Relaxed crystal structures

CaCu2As2 (I4/mmm), relaxed in r2SCAN+rVV10:
{"group": "I4/mmm", "cell": {"a": 4.06, "c": 10.67}, "sites": [["Ca", "2a", 0, 0, 0], ["Cu", "4d", 0, 0.5, 0.25], ["As", "4e", 0, 0, 0.3765]]}

Li2RuCuAs2 (P4/nmm), relaxed in r2SCAN+rVV10:
{"group": "P4/nmm", "origin": 2, "cell": {"a": 3.909, "c": 12.388}, "sites": [["Ru", "2a", 0.75, 0.25, 0], ["Cu", "2b", 0.75, 0.25, 0.5], ["As", "2c", 0.25, 0.25, 0.1165], ["As", "2c", 0.25, 0.25, 0.6217], ["Li", "2c", 0.25, 0.25, 0.3402], ["Li", "2c", 0.25, 0.25, 0.8277]]}

CaRuCuAs2 (P4/nmm), relaxed in r2SCAN+rVV10:
{"group": "P4/nmm", "origin": 2, "cell": {"a": 4.237, "c": 9.683}, "sites": [["Ru", "2a", 0.75, 0.25, 0], ["As", "2b", 0.75, 0.25, 0.5], ["As", "2c", 0.25, 0.25, 0.1269], ["Cu", "2c", 0.25, 0.25, 0.3718], ["Ca", "2c", 0.25, 0.25, 0.7451]]}

LiRu2CuAs2 (P4mm), no spin, relaxed in r2SCAN+rVV10:
{"group": "P4mm", "cell": {"a": 3.989, "c": 5.75}, "sites": [["Ru", "2c", 0.5, 0, 0], ["As", "1a", 0, 0, 0.238], ["Li", "1a", 0, 0, 0.67], ["As", "1b", 0.5, 0.5, 0.748], ["Cu", "1b", 0.5, 0.5, 0.3288]]}

Mg2RuCuAs2 (P4/nmm), no spin, relaxed in r2SCAN+rVV10:
{"group": "P4/nmm", "origin": 2, "cell": {"a": 4.084, "c": 12.004}, "sites": [["Ru", "2a", 0.75, 0.25, 0], ["Cu", "2b", 0.75, 0.25, 0.5], ["As", "2c", 0.25, 0.25, 0.1166], ["As", "2c", 0.25, 0.25, 0.6264], ["Mg", "2c", 0.25, 0.25, 0.3407], ["Mg", "2c", 0.25, 0.25, 0.8449]]}

LiCuAs (P4/nmm), relaxed in r2SCAN+rVV10:
{"group": "P4/nmm", "origin": 2, "cell": {"a": 4.038, "c": 5.909}, "sites": [["Cu", "2a", 0.75, 0.25, 0], ["Li", "2b", 0.75, 0.25, 0.5], ["As", "2c", 0.25, 0.25, 0.2275]]}

LiCu2As2 (I4/mmm), relaxed in r2SCAN+rVV10:
{"group": "I4/mmm", "cell": {"a": 3.992, "c": 10.211}, "sites": [["Li", "2a", 0, 0, 0], ["Cu", "4d", 0, 0.5, 0.25], ["As", "4e", 0, 0, 0.3828]]}

LiCu2As2 (C2/m), no spin, relaxed in r2SCAN+rVV10:
{"group": "C2/m", "cell": {"a": 5.246, "b": 6.148, "c": 5.597, "beta": 116.28}, "sites": [["Li", "2a", 0, 0, 0], ["Cu", "4h", 0, 0.2101, 0.5], ["As", "4i", 0.4191, 0, 0.7605]]}

LiCu2As2 (C2/m), relaxed in r2SCAN+rVV10:
{"group": "C2/m", "cell": {"a": 5.246, "b": 6.15, "c": 5.591, "beta": 116.16}, "sites": [["Li", "2a", 0, 0, 0], ["Cu", "4h", 0, 0.2096, 0.5], ["As", "4i", 0.4193, 0, 0.7606]]}

Li2RuCuAs2 (P-4m2), no spin, relaxed in r2SCAN+rVV10:
{"group": "P-4m2", "cell": {"a": 3.821, "c": 6.297}, "sites": [["Ru", "1a", 0, 0, 0], ["Cu", "1b", 0.5, 0.5, 0], ["As", "2g", 0, 0.5, 0.2462], ["Li", "2g", 0, 0.5, 0.6608]]}

LiCuAs (P4/nmm), no spin, relaxed in r2SCAN+rVV10:
{"group": "P4/nmm", "origin": 2, "cell": {"a": 3.789, "c": 6.267}, "sites": [["Cu", "2a", 0.75, 0.25, 0], ["As", "2c", 0.25, 0.25, 0.2472], ["Li", "2c", 0.25, 0.25, 0.6661]]}
